Relaxed structures from a DFT study of As on Si's site at the intrinsic stacking fault on (111) in Si (Fd-3m)

They can include metastable forms, forms that only their symmetry keeps from distorting, and reference structures, such as a clean host or a free molecule. Many lattices were held, and may come from another functional. Learned potentials proposed many of the starting structures, and made any amorphous part.

A periodic cell with the fault and a point defect at one site (1 As and 191 Si atoms, charge +1), relaxed in r2SCAN:
192
Lattice="11.54 -6.6626 0 0 13.3252 0 0 0 25.1684" pbc="T T T"
Si 5.768 -3.33 2.337
Si 9.609 -3.327 2.342
Si 3.854 0.005 2.342
Si 7.693 0.001 2.336
Si 1.931 3.336 2.342
Si 5.771 3.333 2.337
Si 9.617 3.323 2.342
Si 0 6.661 2.337
Si 3.846 6.663 2.336
Si 7.686 6.668 2.342
Si 1.923 9.986 2.342
Si 0 0.001 2.402
Si 7.689 -4.439 3.127
Si 1.941 -1.12 3.123
Si 5.774 -1.111 3.125
Si 9.616 -1.105 3.126
Si 0 2.242 3.123
Si 3.851 2.224 3.127
Si 7.69 2.219 3.125
Si 9.599 5.543 3.123
Si 1.924 5.557 3.125
Si 5.766 5.551 3.126
Si 0 8.88 3.127
Si 3.85 8.882 3.125
Si 7.691 -4.44 5.482
Si 1.92 -1.108 5.483
Si 5.77 -1.109 5.48
Si 9.616 -1.11 5.48
Si 0 2.218 5.483
Si 3.848 2.223 5.481
Si 7.694 2.221 5.48
Si 1.924 5.553 5.48
Si 5.77 5.554 5.48
Si 9.62 5.555 5.483
Si 0 8.882 5.481
Si 3.846 8.884 5.48
Si 9.614 -5.55 6.264
Si 3.847 -2.22 6.261
Si 7.693 -2.219 6.264
Si 1.926 1.113 6.264
Si 5.771 1.111 6.264
Si 9.616 1.111 6.264
Si 0 4.443 6.261
Si 3.847 4.443 6.264
Si 7.693 4.442 6.261
Si 1.924 7.773 6.264
Si 5.769 7.774 6.264
Si 0 11.103 6.264
Si 9.616 -5.552 8.618
Si 3.845 -2.219 8.615
Si 7.693 -2.22 8.617
Si 1.923 1.111 8.618
Si 5.77 1.111 8.617
Si 9.616 1.111 8.617
Si 0 4.441 8.615
Si 3.847 4.443 8.617
Si 7.695 4.443 8.615
Si 1.923 7.773 8.617
Si 5.769 7.774 8.617
Si 0 11.105 8.618
Si 5.769 -3.33 9.402
Si 9.616 -3.33 9.403
Si 0 0.001 9.404
Si 3.847 0.001 9.403
Si 7.693 0.001 9.404
Si 1.923 3.332 9.404
Si 5.771 3.333 9.402
Si 9.617 3.332 9.403
Si 0 6.662 9.402
Si 3.847 6.663 9.404
Si 7.693 6.664 9.403
Si 1.923 9.994 9.403
Si 5.77 -3.33 11.774
Si 9.617 -3.33 11.775
Si 0 0.001 11.775
Si 3.847 0.001 11.775
Si 7.693 0.001 11.775
Si 1.923 3.332 11.775
Si 5.771 3.333 11.774
Si 9.617 3.332 11.775
Si 0 6.663 11.774
Si 3.847 6.663 11.775
Si 7.693 6.663 11.775
Si 1.924 9.995 11.775
Si 9.616 -5.551 12.565
Si 3.847 -2.22 12.566
Si 7.693 -2.22 12.565
Si 1.923 1.111 12.565
Si 5.77 1.112 12.565
Si 9.617 1.111 12.565
Si 0 4.443 12.566
Si 3.847 4.442 12.565
Si 7.693 4.442 12.566
Si 1.923 7.774 12.565
Si 5.77 7.774 12.565
Si 0 11.105 12.565
Si 9.617 -5.551 14.936
Si 3.847 -2.22 14.938
Si 7.693 -2.22 14.936
Si 1.924 1.111 14.937
Si 5.77 1.111 14.936
Si 9.617 1.111 14.936
Si 0 4.443 14.938
Si 3.847 4.442 14.936
Si 7.693 4.442 14.938
Si 1.923 7.774 14.936
Si 5.77 7.774 14.936
Si 0 11.105 14.936
Si 5.771 -3.331 15.725
Si 9.617 -3.33 15.723
Si 0 0.001 15.722
Si 3.847 0.001 15.723
Si 7.694 0.001 15.722
Si 1.924 3.332 15.723
Si 5.769 3.332 15.725
Si 9.617 3.332 15.723
Si 0 6.665 15.725
Si 3.847 6.663 15.722
Si 7.693 6.664 15.723
Si 1.924 9.995 15.723
Si 5.771 -3.331 18.079
Si 9.616 -3.329 18.076
Si 0 0.001 18.076
Si 3.848 0 18.076
Si 7.693 0.001 18.076
Si 1.924 3.333 18.076
Si 5.769 3.331 18.079
Si 9.616 3.331 18.076
Si 0 6.665 18.079
Si 3.846 6.663 18.076
Si 7.692 6.663 18.076
Si 1.924 9.993 18.077
Si 7.696 -4.442 18.861
Si 1.924 -1.11 18.855
Si 5.771 -1.11 18.86
Si 9.616 -1.109 18.86
Si 0 2.222 18.855
Si 3.844 2.22 18.861
Si 7.692 2.221 18.86
Si 1.923 5.554 18.86
Si 5.769 5.553 18.86
Si 9.616 5.553 18.855
Si 0 8.887 18.861
Si 3.848 8.883 18.86
Si 7.689 -4.439 21.219
Si 1.931 -1.115 21.21
Si 5.772 -1.11 21.214
Si 9.616 -1.108 21.214
Si 0 2.231 21.21
Si 3.85 2.224 21.219
Si 7.692 2.22 21.214
Si 9.608 5.548 21.21
Si 1.924 5.555 21.214
Si 5.768 5.553 21.214
Si 0 8.879 21.219
Si 3.848 8.882 21.214
Si 9.623 -5.555 21.984
Si 3.852 -2.223 21.999
Si 7.695 -2.219 22.002
Si 1.917 1.108 21.984
Si 5.77 1.109 22.002
Si 9.614 1.112 22.002
Si 0 4.448 21.999
Si 3.845 4.444 22.002
Si 7.688 4.44 21.999
Si 1.925 7.774 22.002
Si 5.77 7.771 22.002
Si 0 11.112 21.984
Si 9.563 -5.521 24.337
Si 1.976 1.142 24.337
Si 0 11.043 24.337
Si 3.854 -2.224 24.352
Si 7.69 -2.22 24.355
Si 5.771 1.113 24.355
Si 9.618 1.109 24.355
Si 3.849 4.442 24.355
Si 7.686 4.438 24.352
Si 0 4.45 24.352
Si 1.922 7.771 24.355
Si 5.768 7.776 24.355
As 0 0.001 25.148
Si 5.773 -3.332 25.151
Si 9.623 -3.313 25.158
Si 3.858 -0.013 25.158
Si 7.693 0.001 25.151
Si 1.917 3.349 25.158
Si 5.767 3.33 25.151
Si 9.599 3.329 25.157
Si 7.681 6.65 25.158
Si 0 6.667 25.151
Si 3.847 6.663 25.151
Si 1.941 9.991 25.158
